Relaxed structures: Fd-3m Ti2C(110) on Pm-3m K3AuO(110)

2 cells of Ti2C(110) on 3 of K3AuO(110), with [001] along [1-11]; the film is strained by +4.3% and +4.3% in the plane and −2.1% along its normal. The learned potential PET-MAD placed the film on the substrate, for up to three pairs of terminations. DFT then relaxed up to 6 Å on each side of the interface, with the rest of the substrate held and the rest of the film rigid, and the same atoms of each slab alone.

The interface (18 Au, 32 C, 54 K, 18 O and 64 Ti atoms), relaxed in r2SCAN+rVV10:
186
Lattice="5.1855 7.3334 0 -10.371 7.3334 0 0 0 48" pbc="T T F"
K -2.598 2.063 7.066
K -7.783 9.396 7.066
K -2.598 9.396 7.066
K -5.183 6.961 8.43
K 0.002 6.961 8.43
K -5.183 14.295 8.43
O -7.781 7.414 8.46
O -2.595 7.414 8.46
O 2.59 7.414 8.46
Au -0.004 3.418 8.704
Au -5.19 10.751 8.704
Au -0.004 10.751 8.704
K -2.596 5.343 10.121
K 2.589 5.343 10.121
K -2.596 12.677 10.121
K -7.779 8.979 10.51
K -2.593 8.979 10.51
K 2.592 8.979 10.51
Au 0 0 12.136
K -5.185 3.667 12.136
O -2.593 3.667 12.136
K 0 3.667 12.136
O 2.593 3.667 12.136
Au -5.186 7.333 12.136
Au 0 7.333 12.136
K -5.186 11 12.136
O -2.593 11 12.136
K -2.593 1.833 13.969
K -7.778 5.5 13.969
K -2.593 5.5 13.969
K 2.593 5.5 13.969
K -7.778 9.167 13.969
K -2.593 9.167 13.969
K 0 0 15.802
Au -5.186 3.667 15.802
Au 0 3.667 15.802
O -7.778 7.333 15.802
K -5.186 7.333 15.802
O -2.593 7.333 15.802
K 0 7.333 15.802
O 2.593 7.333 15.802
Au -5.186 11 15.802
K -2.593 1.833 17.636
K -7.778 5.5 17.636
K -2.593 5.5 17.636
K 2.593 5.5 17.636
K -7.778 9.167 17.636
K -2.593 9.167 17.636
Au 0 0 19.469
K -5.186 3.667 19.469
O -2.593 3.667 19.469
K 0 3.667 19.469
O 2.593 3.667 19.469
Au -5.186 7.333 19.469
Au 0 7.333 19.469
K -5.186 11 19.469
O -2.593 11 19.469
K -2.593 1.833 21.302
K -7.778 5.5 21.302
K -2.593 5.5 21.302
K 2.593 5.5 21.302
K -7.778 9.167 21.302
K -2.593 9.167 21.302
K -5.225 7.351 22.781
K -0.046 7.465 22.898
K -10.314 7.297 23.124
O -2.687 7.317 23.125
O 2.616 7.37 23.101
Au -5.175 11.005 23.068
Au -0.254 3.558 23.182
O -7.724 7.371 23.242
Au -0.08 10.962 23.364
K 2.182 5.287 24.435
K -2.857 9.09 24.775
K -2.721 5.528 24.886
K 2.708 8.868 25.05
K -7.758 9.312 25.04
K -7.226 6.02 25.283
Au -0.115 7.154 26.038
K -5.223 12.116 26.41
O 2.766 4.092 26.524
K -0.272 10.291 26.797
K 0.25 3.853 27.042
Au 0.248 0.614 27.158
K 2.313 6.107 27.992
K -6.529 10.045 28.378
Au -5.093 6.831 28.46
K -2.04 7.666 28.489
O -1.661 3.291 28.76
C 0.505 8.942 29.263
C -4.902 12.541 29.302
Ti -1.037 1.567 29.427
Ti -8.96 6.829 29.366
O -2.224 10.617 29.434
Ti -3.521 3.192 29.469
Ti -6.382 4.882 29.479
Ti -0.883 9.688 30.638
Ti -3.718 11.536 30.592
Ti -1.075 3.879 30.691
Ti 1.443 7.978 30.734
C 0.161 0.391 30.791
Ti 1.327 2.134 30.831
C -4.975 4.104 30.795
C -7.625 5.883 30.758
Ti -3.865 5.866 30.799
Ti -6.343 7.569 30.775
Ti -6.097 13.239 30.755
C -2.413 2.219 30.983
C 0.201 3.195 32.204
Ti -8.913 6.75 32.204
C -5.002 6.868 32.195
C 0.176 8.662 32.2
C -4.984 12.296 32.19
Ti -1.015 1.378 32.254
Ti -3.777 3.159 32.271
Ti 1.446 4.921 32.275
Ti -6.238 5.097 32.256
Ti -1.086 6.911 32.28
Ti -3.766 8.588 32.281
Ti -6.239 10.56 32.283
Ti 1.459 2.407 33.712
Ti -0.953 4.121 33.711
C 2.781 4.087 33.717
C 0.183 5.919 33.704
Ti -3.733 6.079 33.71
Ti 1.319 7.715 33.715
Ti -6.152 7.788 33.707
C -2.411 7.759 33.717
Ti -1.092 9.433 33.695
C -5.001 9.584 33.72
Ti -3.855 11.384 33.699
Ti -6.267 13.09 33.706
Ti 1.434 4.936 35.144
Ti -1.065 6.906 35.142
Ti -3.752 8.603 35.144
Ti -6.251 10.572 35.142
C 0.184 3.172 35.202
C -5.002 6.839 35.202
C 0.184 8.67 35.204
C -5.001 12.337 35.204
Ti -1.062 1.407 35.263
Ti -3.753 3.102 35.264
Ti -6.247 5.074 35.263
Ti -8.939 6.769 35.264
C 0.19 0.417 36.694
Ti 1.331 2.217 36.691
C -2.409 2.255 36.692
Ti -1.092 3.933 36.694
C -4.995 4.084 36.694
C -7.594 5.922 36.692
Ti -3.855 5.884 36.691
Ti -6.278 7.6 36.694
Ti 1.469 7.908 36.688
Ti -0.959 9.624 36.692
Ti -3.717 11.575 36.688
Ti -6.145 13.291 36.692
Ti -1.075 1.389 38.102
Ti -3.739 3.114 38.126
Ti 1.441 4.934 38.124
Ti -6.26 5.056 38.102
Ti -8.925 6.781 38.126
Ti -1.063 6.896 38.106
Ti -3.745 8.6 38.124
Ti -6.248 10.562 38.106
C 0.177 3.151 38.185
C -5.008 6.818 38.185
C 0.205 8.69 38.19
C -4.981 12.357 38.19
C 2.768 4.059 39.544
C 0.175 5.893 39.548
C -2.418 7.726 39.544
C -5.01 9.559 39.548
Ti 4.032 5.718 39.58
Ti 1.32 7.633 39.571
Ti -1.154 9.385 39.58
Ti -3.865 11.3 39.571
Ti 1.437 2.428 39.685
Ti -0.924 4.096 39.686
Ti -3.749 6.094 39.685
Ti -6.11 7.762 39.686
Ti 1.467 4.968 40.947
Ti -1.067 6.892 40.873
Ti -3.719 8.634 40.947
Ti -6.253 10.559 40.873
C 0.358 3.402 41.038
C -4.828 7.069 41.038

The strained slab of Fd-3m Ti2C(110) alone (32 C and 64 Ti atoms), relaxed in r2SCAN+rVV10:
96
Lattice="5.1855 7.3334 0 -10.371 7.3334 0 0 0 25.6" pbc="T T F"
C 0.337 8.943 6.934
C -4.849 12.61 6.934
Ti -3.734 3.187 7.031
Ti -8.92 6.854 7.03
Ti -1.114 1.395 7.069
Ti -6.299 5.061 7.069
Ti 1.395 7.949 8.295
Ti -0.955 9.61 8.294
Ti -3.79 11.615 8.295
Ti -6.14 13.277 8.294
C 0.143 0.424 8.396
Ti 1.278 2.208 8.362
C -2.447 2.256 8.397
Ti -1.143 3.92 8.361
C -5.042 4.091 8.396
C -7.632 5.923 8.397
Ti -3.908 5.875 8.361
Ti -6.328 7.586 8.361
Ti -1.097 1.417 9.826
Ti -3.773 3.133 9.829
C 0.164 3.201 9.792
Ti -6.282 5.084 9.826
Ti -8.959 6.8 9.829
C -5.022 6.867 9.792
C 0.14 8.667 9.791
C -5.045 12.334 9.791
Ti 1.401 4.95 9.895
Ti -1.103 6.909 9.886
Ti -3.785 8.616 9.895
Ti -6.288 10.575 9.886
Ti 1.424 2.42 11.306
Ti -0.992 4.129 11.306
C 2.747 4.098 11.319
Ti 4.067 5.776 11.305
C 0.149 5.934 11.32
Ti -3.761 6.087 11.306
Ti 1.291 7.739 11.305
Ti -6.178 7.796 11.306
C -2.439 7.764 11.319
Ti -1.118 9.443 11.305
C -5.036 9.601 11.32
Ti -3.894 11.406 11.305
Ti 1.402 4.949 12.743
Ti -1.097 6.918 12.742
Ti -3.784 8.615 12.743
Ti -6.283 10.585 12.742
C 0.152 3.185 12.802
C -5.034 6.851 12.802
C 0.152 8.682 12.804
C -5.034 12.349 12.804
Ti -1.094 1.419 12.862
Ti -3.785 3.114 12.864
Ti -6.279 5.086 12.862
Ti -8.971 6.781 12.864
C 0.158 0.43 14.294
Ti 1.298 2.23 14.29
C -2.441 2.267 14.292
Ti -1.124 3.946 14.294
C -5.027 4.096 14.294
C -7.627 5.934 14.292
Ti -3.887 5.896 14.29
Ti 4.194 5.97 14.291
Ti -6.31 7.612 14.294
Ti 1.437 7.92 14.288
Ti -0.992 9.637 14.291
Ti -3.749 11.587 14.288
Ti -1.107 1.401 15.702
Ti -3.771 3.126 15.726
Ti 1.408 4.946 15.724
Ti -6.293 5.068 15.702
Ti -8.957 6.793 15.726
Ti -1.095 6.908 15.706
Ti -3.777 8.612 15.724
Ti -6.281 10.575 15.706
C 0.145 3.163 15.785
C -5.04 6.83 15.785
C 0.173 8.702 15.79
C -5.013 12.369 15.79
C 2.736 4.072 17.144
C 0.143 5.905 17.148
C -2.45 7.738 17.144
C -5.043 9.572 17.148
Ti 3.999 5.731 17.18
Ti 1.288 7.645 17.171
Ti -1.186 9.397 17.18
Ti -3.897 11.312 17.171
Ti 1.405 2.44 17.285
Ti -0.957 4.108 17.286
Ti -3.781 6.106 17.285
Ti -6.142 7.775 17.286
Ti 1.435 4.98 18.547
Ti -1.099 6.904 18.473
Ti -3.751 8.647 18.547
Ti -6.285 10.571 18.473
C 0.326 3.414 18.638
C -4.86 7.081 18.638

The interface (18 Au, 32 C, 54 K, 18 O and 64 Ti atoms), relaxed in r2SCAN+rVV10:
186
Lattice="5.1855 7.3334 0 -10.371 7.3334 0 0 0 48" pbc="T T F"
K -2.598 2.063 7.105
K -7.783 9.396 7.105
K -2.598 9.396 7.105
K -5.183 6.961 8.469
K 0.002 6.961 8.469
O -7.781 7.414 8.499
O -2.595 7.414 8.499
O 2.59 7.414 8.499
K -5.183 14.295 8.469
Au -0.004 3.418 8.743
Au -5.19 10.751 8.743
Au -0.004 10.751 8.743
K -2.596 5.343 10.16
K 2.589 5.343 10.16
K -2.596 12.677 10.16
K -7.779 8.979 10.549
K -2.593 8.979 10.549
K 2.592 8.979 10.549
Au 0 0 12.175
K -5.185 3.667 12.175
O -2.593 3.667 12.175
K 0 3.667 12.175
O 2.593 3.667 12.175
Au -5.186 7.333 12.175
Au 0 7.333 12.175
K -5.186 11 12.175
O -2.593 11 12.175
K -2.593 1.833 14.008
K -7.778 5.5 14.008
K -2.593 5.5 14.008
K 2.593 5.5 14.008
K -7.778 9.167 14.008
K -2.593 9.167 14.008
K 0 0 15.842
Au -5.186 3.667 15.842
Au 0 3.667 15.842
O -7.778 7.333 15.842
K -5.186 7.333 15.842
O -2.593 7.333 15.842
K 0 7.333 15.842
O 2.593 7.333 15.842
Au -5.186 11 15.842
K -2.593 1.833 17.675
K -7.778 5.5 17.675
K -2.593 5.5 17.675
K 2.593 5.5 17.675
K -7.778 9.167 17.675
K -2.593 9.167 17.675
Au 0 0 19.508
K -5.186 3.667 19.508
O -2.593 3.667 19.508
K 0 3.667 19.508
O 2.593 3.667 19.508
Au -5.186 7.333 19.508
Au 0 7.333 19.508
K -5.186 11 19.508
O -2.593 11 19.508
K -2.593 1.833 21.342
K -7.778 5.5 21.342
K -2.593 5.5 21.342
K 2.593 5.5 21.342
K -7.778 9.167 21.342
K -2.593 9.167 21.342
K -5.146 7.278 22.92
K -5.156 14.64 22.914
Au 0.182 3.711 23.127
O 2.552 7.315 23.126
K -0.087 7.28 23.205
O -7.709 7.371 23.185
Au -0.163 10.971 23.192
Au -5.141 11.094 23.285
O -2.66 7.325 23.421
K -2.462 2.137 24.485
K -7.717 9.256 24.887
K -7.531 5.712 24.953
K 2.603 5.701 24.974
K -3.161 8.896 25.362
K -2.679 5.736 25.644
Au 0.035 0.285 26.041
O -2.9 3.339 26.6
K -0.084 9.571 26.611
K -5.317 11.822 26.619
K -0.271 3.517 26.66
Au 0.537 6.552 27.162
Au -5.79 8.621 27.561
O 2.76 4.252 27.949
O -2.361 8.013 27.919
K -2.076 1.545 28.296
K -4.236 4.391 28.466
K -8.45 7.06 28.548
Ti 1.501 4.928 29.216
Ti -1.09 7.328 29.216
Ti -3.661 8.592 29.211
Ti -6.386 10.835 29.266
C 0.237 3.383 29.425
C -4.897 7.022 29.449
C 0.152 8.884 29.435
C -5.121 12.4 29.381
Ti -0.911 4.329 30.733
C 0.182 6.12 30.689
Ti -6.064 7.987 30.744
C -4.997 9.77 30.723
Ti -3.926 11.54 30.699
Ti 1.393 2.583 30.799
C 2.759 4.259 30.784
Ti 4.138 5.931 30.76
Ti 1.262 7.919 30.783
C -2.391 7.968 30.771
Ti -1.051 9.659 30.798
Ti -3.729 6.296 30.865
Ti 1.438 5.181 32.172
Ti -1.079 7.062 32.179
Ti -3.723 8.859 32.189
Ti -6.27 10.715 32.195
C -4.999 12.502 32.23
Ti -1.076 1.603 32.313
Ti -3.766 3.302 32.318
C 0.168 3.4 32.252
Ti -6.241 5.28 32.313
Ti -8.955 6.968 32.323
C -4.993 7.081 32.276
C 0.164 8.85 32.267
C 0.166 0.619 33.744
Ti 1.314 2.43 33.745
C -2.421 2.455 33.746
Ti -1.108 4.141 33.737
C -7.603 6.12 33.74
Ti 4.213 6.137 33.729
Ti -6.291 7.809 33.739
Ti 1.448 8.104 33.744
Ti -0.977 9.818 33.746
Ti -3.733 11.769 33.736
C -5.012 4.292 33.75
Ti -3.858 6.097 33.76
Ti -1.078 1.608 35.172
Ti -3.768 3.308 35.171
C 0.168 3.374 35.23
Ti -6.264 5.274 35.172
Ti -8.954 6.974 35.171
C -5.018 7.041 35.23
C 0.17 8.875 35.233
C -5.015 12.541 35.233
Ti 1.417 5.137 35.291
Ti -1.078 7.11 35.292
Ti -3.769 8.804 35.291
Ti -6.264 10.776 35.292
Ti 1.451 2.612 36.718
Ti -0.977 4.326 36.718
C 2.764 4.288 36.725
Ti 4.074 5.967 36.722
C 0.17 6.122 36.723
Ti -3.734 6.278 36.718
Ti 1.315 7.917 36.72
Ti -6.162 7.993 36.718
C -2.421 7.954 36.725
Ti -1.112 9.634 36.722
C -5.016 9.789 36.723
Ti -3.871 11.584 36.72
Ti -1.068 1.613 38.144
Ti -3.769 3.294 38.14
Ti 1.424 5.148 38.149
Ti -6.254 5.28 38.144
Ti -8.955 6.961 38.14
Ti -3.761 8.815 38.149
C 0.191 3.399 38.224
C -4.995 7.065 38.224
Ti -1.083 7.096 38.154
C 0.152 8.844 38.226
Ti -6.269 10.763 38.154
C -5.033 12.51 38.226
C 0.177 0.618 39.569
Ti 1.313 2.348 39.607
C -2.42 2.451 39.572
Ti -1.171 4.104 39.611
C -5.009 4.285 39.569
Ti -3.872 6.015 39.607
C -7.606 6.118 39.572
Ti 4.217 6.226 39.615
Ti -6.357 7.771 39.611
Ti 1.52 8.132 39.607
Ti -0.968 9.893 39.615
Ti -3.665 11.799 39.607
Ti -1.103 1.561 40.916
Ti -3.739 3.336 40.917
Ti -6.288 5.228 40.916
Ti -8.925 7.003 40.917

The strained slab of Fd-3m Ti2C(110) alone (32 C and 64 Ti atoms), relaxed in r2SCAN+rVV10:
96
Lattice="5.1855 7.3334 0 -10.371 7.3334 0 0 0 25.6" pbc="T T F"
C 0.341 3.624 6.988
C -4.845 7.291 6.988
C -0.018 8.618 6.989
C -5.204 12.285 6.989
Ti 1.448 5.19 7.117
Ti -1.126 7.052 7.116
Ti -3.738 8.857 7.117
Ti -6.312 10.718 7.116
Ti 1.393 2.632 8.366
Ti -0.946 4.286 8.365
C 2.753 4.287 8.448
Ti 4.114 5.942 8.367
C 0.16 6.121 8.448
Ti -3.792 6.299 8.366
Ti -6.131 7.953 8.365
C -2.432 7.954 8.448
Ti 1.267 7.955 8.367
Ti -1.072 9.609 8.367
C -5.025 9.787 8.448
Ti -3.919 11.621 8.367
C 0.154 3.361 9.863
Ti 1.427 5.162 9.897
C -5.032 7.028 9.863
Ti -1.106 7.08 9.897
Ti -3.759 8.828 9.897
C 0.167 8.88 9.864
Ti -6.292 10.746 9.897
C -5.019 12.546 9.864
Ti -1.093 1.598 9.969
Ti -3.772 3.309 9.968
Ti -6.278 5.265 9.969
Ti -8.958 6.975 9.968
C 0.16 0.62 11.388
Ti 1.304 2.429 11.373
C -2.432 2.453 11.389
Ti -1.11 4.135 11.373
C -5.025 4.287 11.388
C -7.618 6.12 11.389
Ti -3.882 6.095 11.373
Ti 4.202 6.146 11.374
Ti -6.295 7.801 11.373
Ti 1.43 8.106 11.374
Ti -0.983 9.812 11.374
Ti -3.756 11.773 11.374
Ti -1.087 1.604 12.814
Ti -3.777 3.304 12.813
Ti -6.272 5.271 12.814
Ti -8.962 6.971 12.813
C 0.159 3.371 12.873
Ti 1.409 5.134 12.933
C -5.026 7.038 12.873
Ti -1.087 7.106 12.935
Ti -3.777 8.8 12.933
C 0.161 8.871 12.875
Ti -6.272 10.773 12.935
C -5.024 12.538 12.875
Ti 1.443 2.608 14.36
Ti -0.985 4.323 14.361
C 2.756 4.285 14.367
Ti 4.065 5.964 14.364
C 0.161 6.119 14.365
Ti -3.743 6.275 14.36
Ti 1.306 7.914 14.362
Ti -6.171 7.989 14.361
C -2.429 7.951 14.367
Ti -1.12 9.63 14.364
C -5.024 9.786 14.365
Ti -3.879 11.581 14.362
Ti -1.077 1.61 15.786
Ti -3.778 3.291 15.782
Ti 1.415 5.145 15.791
Ti -6.262 5.276 15.786
Ti -8.963 6.957 15.782
Ti -1.092 7.093 15.796
Ti -3.77 8.812 15.791
Ti -6.277 10.76 15.796
C 0.182 3.395 15.866
C -5.003 7.062 15.866
C 0.144 8.84 15.868
C -5.042 12.507 15.868
C 0.168 0.615 17.211
Ti 1.304 2.345 17.249
C -2.429 2.448 17.214
C -5.017 4.281 17.211
Ti -3.881 6.012 17.249
C -7.614 6.115 17.214
Ti 1.512 8.129 17.249
Ti -3.674 11.796 17.249
Ti -1.18 4.101 17.253
Ti 4.209 6.223 17.258
Ti -6.365 7.768 17.253
Ti -0.976 9.89 17.258
Ti -1.111 1.558 18.558
Ti -3.748 3.333 18.559
Ti -6.296 5.225 18.558
Ti -8.933 7 18.559

The interface (18 Au, 32 C, 54 K, 18 O and 64 Ti atoms), relaxed in r2SCAN+rVV10:
186
Lattice="5.1855 7.3334 0 -10.371 7.3334 0 0 0 48" pbc="T T F"
K -2.598 2.063 7.149
K -7.783 9.396 7.149
K -2.598 9.396 7.149
K -5.183 6.961 8.514
K 0.002 6.961 8.514
O -7.781 7.414 8.543
O -2.595 7.414 8.543
O 2.59 7.414 8.543
K -5.183 14.295 8.514
Au -0.004 3.418 8.787
Au -5.19 10.751 8.787
Au -0.004 10.751 8.787
K -2.596 5.343 10.204
K 2.589 5.343 10.204
K -2.596 12.677 10.204
K -7.779 8.979 10.593
K -2.593 8.979 10.593
K 2.592 8.979 10.593
Au 0 0 12.219
K -5.185 3.667 12.219
O -2.593 3.667 12.219
K 0 3.667 12.219
O 2.593 3.667 12.219
Au -5.186 7.333 12.219
Au 0 7.333 12.219
K -5.186 11 12.219
O -2.593 11 12.219
K -2.593 1.833 14.053
K -7.778 5.5 14.053
K -2.593 5.5 14.053
K 2.593 5.5 14.053
K -7.778 9.167 14.053
K -2.593 9.167 14.053
K 0 0 15.886
Au -5.186 3.667 15.886
Au 0 3.667 15.886
O -7.778 7.333 15.886
K -5.186 7.333 15.886
O -2.593 7.333 15.886
K 0 7.333 15.886
O 2.593 7.333 15.886
Au -5.186 11 15.886
K -2.593 1.833 17.719
K -7.778 5.5 17.719
K -2.593 5.5 17.719
K 2.593 5.5 17.719
K -7.778 9.167 17.719
K -2.593 9.167 17.719
Au 0 0 19.553
K -5.186 3.667 19.553
O -2.593 3.667 19.553
K 0 3.667 19.553
O 2.593 3.667 19.553
Au -5.186 7.333 19.553
Au 0 7.333 19.553
K -5.186 11 19.553
O -2.593 11 19.553
K -2.593 1.833 21.386
K -7.778 5.5 21.386
K -2.593 5.5 21.386
K 2.593 5.5 21.386
K -7.778 9.167 21.386
K -2.593 9.167 21.386
K -0.066 7.243 23.038
K 5.146 7.348 23.002
K -5.143 7.525 23.081
Au -0.204 10.886 23.098
Au 0.206 3.622 23.191
O 2.506 7.309 23.216
O -7.721 7.359 23.269
O -2.628 7.236 23.422
Au -5.119 11.056 23.415
K -2.618 4.832 24.325
K -7.566 5.579 24.932
K 2.06 9.076 25.04
K -7.722 9.086 25.076
K 2.356 5.76 25.168
K -2.357 8.947 25.267
Au -0.226 0.402 26.072
O -2.76 3.729 26.583
K -0.195 3.851 26.724
K -5.39 11.822 26.677
K -3.093 6.132 26.984
Au 0.248 7.389 27.341
K -5.068 3.613 27.892
O 2.308 4.625 27.972
K -2.127 1.916 28.305
K -8.849 7.18 28.543
O -2.219 9.372 28.528
Au -5.632 7.374 28.562
Ti 1.192 5.645 29.247
Ti -1.517 7.713 29.34
Ti -3.987 9.356 29.269
Ti -6.991 11.138 29.324
Ti -1.554 4.92 30.627
Ti -3.996 6.608 30.647
Ti -1.8 10.132 30.638
C -0.28 6.531 30.651
Ti 0.931 8.201 30.73
Ti -6.726 8.54 30.722
C -5.497 10.188 30.661
Ti -4.303 11.843 30.704
Ti 1.125 2.941 30.77
C 2.28 4.709 30.787
Ti 3.449 6.461 30.754
C -2.94 8.358 30.829
C -2.892 5.587 32.074
Ti 1.027 5.716 32.128
Ti -1.613 7.375 32.121
C 2.315 7.483 32.117
C -8.1 9.26 32.118
Ti -4.171 9.402 32.14
Ti -6.815 11.028 32.143
C -2.883 11.159 32.085
Ti -1.636 1.893 32.196
Ti -4.13 3.83 32.179
Ti -6.841 5.557 32.173
Ti -9.333 7.523 32.209
C -0.295 1.035 33.641
Ti 1.015 2.716 33.634
C -2.887 2.869 33.628
C -5.48 4.698 33.614
Ti -1.745 4.67 33.598
Ti -4.156 6.364 33.601
C -8.068 6.535 33.629
Ti 3.578 6.69 33.625
Ti -6.933 8.341 33.614
Ti 1.16 8.393 33.623
Ti -1.618 10.366 33.6
Ti -4.03 12.066 33.614
Ti -1.635 1.883 35.053
Ti -4.131 3.85 35.055
Ti -6.821 5.55 35.053
C -2.885 5.617 35.113
Ti -9.316 7.517 35.055
C 2.303 7.45 35.115
C -8.07 9.283 35.113
C -2.882 11.117 35.115
Ti 1.055 5.685 35.175
Ti -1.635 7.379 35.174
Ti -4.131 9.352 35.175
Ti -6.821 11.046 35.174
Ti 1.155 2.899 36.6
C 2.303 4.699 36.6
Ti -1.603 4.852 36.598
C -0.288 6.531 36.602
Ti 3.451 6.496 36.6
Ti -4.031 6.566 36.6
Ti 1.024 8.213 36.603
C -2.882 8.365 36.6
Ti -6.788 8.518 36.598
C -5.474 10.197 36.602
Ti -1.735 10.163 36.6
Ti -4.162 11.88 36.603
Ti -1.616 1.904 38.037
Ti -4.144 3.825 38.039
Ti -6.802 5.57 38.037
Ti 1.046 5.666 38.022
Ti -1.624 7.398 38.019
Ti -9.329 7.492 38.039
Ti -4.14 9.333 38.022
Ti -6.81 11.065 38.019
C -2.879 5.616 38.089
C 2.305 7.446 38.091
C -8.065 9.283 38.089
C -2.88 11.113 38.091
C -0.286 1.032 39.489
C -2.879 2.862 39.489
C -5.471 4.698 39.489
C -8.065 6.529 39.489
Ti 1.05 2.678 39.574
Ti -1.777 4.674 39.573
Ti -4.136 6.344 39.574
Ti 3.567 6.72 39.574
Ti -6.962 8.341 39.573
Ti 1.203 8.386 39.58
Ti -1.619 10.387 39.574
Ti -3.983 12.053 39.58
Ti -1.607 1.918 40.852
Ti -4.156 3.811 40.851
C -3.054 5.367 40.938
Ti -6.793 5.585 40.852
Ti -9.341 7.478 40.851
C 2.492 7.693 40.944
C -8.24 9.034 40.938
C -2.694 11.36 40.944

The strained slab of Fd-3m Ti2C(110) alone (32 C and 64 Ti atoms), relaxed in r2SCAN+rVV10:
96
Lattice="5.1855 7.3334 0 -10.371 7.3334 0 0 0 25.6" pbc="T T F"
Ti 0.992 5.613 7.012
Ti -1.603 7.443 7.011
Ti -4.193 9.279 7.012
Ti -6.789 11.11 7.011
Ti 1.148 2.953 8.298
C 2.288 4.695 8.344
Ti -1.567 4.872 8.299
Ti 3.428 6.438 8.299
C -0.305 6.529 8.343
Ti -4.038 6.62 8.298
Ti 0.959 8.185 8.299
C -2.897 8.362 8.344
Ti -6.753 8.538 8.299
Ti -1.758 10.105 8.299
C -5.49 10.195 8.343
Ti -4.227 11.851 8.299
C -2.92 5.581 9.701
C 2.309 7.476 9.703
C -8.105 9.248 9.701
C -2.876 11.142 9.703
Ti -1.64 1.891 9.813
Ti -4.156 3.832 9.813
Ti -6.825 5.557 9.813
Ti 1.047 5.691 9.757
Ti -1.657 7.365 9.757
Ti -9.341 7.499 9.813
Ti -4.138 9.358 9.757
Ti -6.843 11.032 9.757
C -0.305 1.028 11.241
Ti 1.016 2.702 11.224
C -2.898 2.862 11.241
C -5.49 4.695 11.241
Ti -1.76 4.665 11.224
Ti -4.17 6.368 11.224
C -8.084 6.529 11.241
Ti 3.559 6.689 11.225
Ti -6.946 8.332 11.224
Ti 1.151 8.392 11.226
Ti -1.626 10.355 11.225
Ti -4.035 12.058 11.226
Ti -1.649 1.879 12.668
Ti -4.145 3.846 12.669
Ti -6.835 5.546 12.668
C -2.899 5.612 12.727
C 2.289 7.446 12.73
Ti -9.33 7.513 12.669
C -8.084 9.279 12.727
C -2.896 11.113 12.73
Ti 1.041 5.681 12.789
Ti -1.649 7.375 12.788
Ti -4.145 9.348 12.789
Ti -6.835 11.042 12.788
Ti 1.141 2.895 14.214
C 2.289 4.694 14.214
Ti -1.617 4.848 14.212
C -0.302 6.526 14.217
Ti 3.437 6.492 14.214
Ti -4.045 6.562 14.214
Ti 1.01 8.209 14.218
C -2.896 8.361 14.214
Ti -6.803 8.514 14.212
C -5.488 10.193 14.217
Ti -1.749 10.158 14.214
Ti -4.176 11.875 14.218
Ti 1.032 5.662 15.636
Ti -1.638 7.394 15.634
Ti -4.154 9.329 15.636
Ti -6.824 11.061 15.634
Ti -1.63 1.899 15.652
Ti -4.158 3.821 15.653
Ti -6.816 5.566 15.652
C -2.893 5.612 15.703
C 2.291 7.442 15.705
Ti -9.343 7.487 15.653
C -8.079 9.279 15.703
C -2.894 11.108 15.705
C -0.3 1.027 17.104
C -2.893 2.858 17.104
C -5.485 4.694 17.104
C -8.079 6.525 17.104
Ti 1.036 2.673 17.189
Ti -1.791 4.67 17.188
Ti -4.15 6.34 17.189
Ti 3.553 6.716 17.188
Ti -6.976 8.337 17.188
Ti 1.189 8.382 17.194
Ti -1.633 10.383 17.188
Ti -3.997 12.049 17.194
Ti -1.621 1.914 18.466
Ti -4.17 3.807 18.465
Ti -6.807 5.581 18.466
Ti -9.355 7.473 18.465
C -3.068 5.363 18.553
C 2.478 7.689 18.559
C -8.254 9.029 18.553
C -2.708 11.356 18.559
